Relaxed surfaces of Ag2In8As6SbTe3 (C2)

Miller indices refer to the conventional cell with roughly a = 6.2 Å, b = 32.2 Å, c = 6.2 Å, beta = 90.3°. A slab's termination, or an adsorbate's site, needn't be the most stable one. Unless it was free, the lattice is the bulk crystal's, which may come from another functional.

A (010) slab with H added as an adsorbate (Ag2As6HIn8SbTe3), relaxed in RPBE with the first 11 atoms held:
21
Lattice="6.3206 0 0 -0.1271 6.3197 0 0 0 30.7996" pbc="T T F"
Ag 1.487 4.742 7.348
Te 6.07 0.247 7.713
Te 3.348 2.915 7.711
In 1.554 1.576 9.531
In 4.639 4.744 9.531
As -0.064 3.16 11.045
As 3.16 0 11.058
In 4.715 1.578 12.627
In 1.478 4.742 12.627
As 3.097 3.16 14.143
As 0 0 14.157
In 1.552 1.586 15.697
In 4.643 4.738 15.733
As 6.247 3.109 17.247
As 2.981 6.308 17.245
In 4.653 1.551 18.815
In 1.453 4.691 18.815
Te 3.502 3.578 20.507
Sb 0.097 0.106 20.574
Ag 1.798 1.848 21.556
H 5.353 5.458 21.629
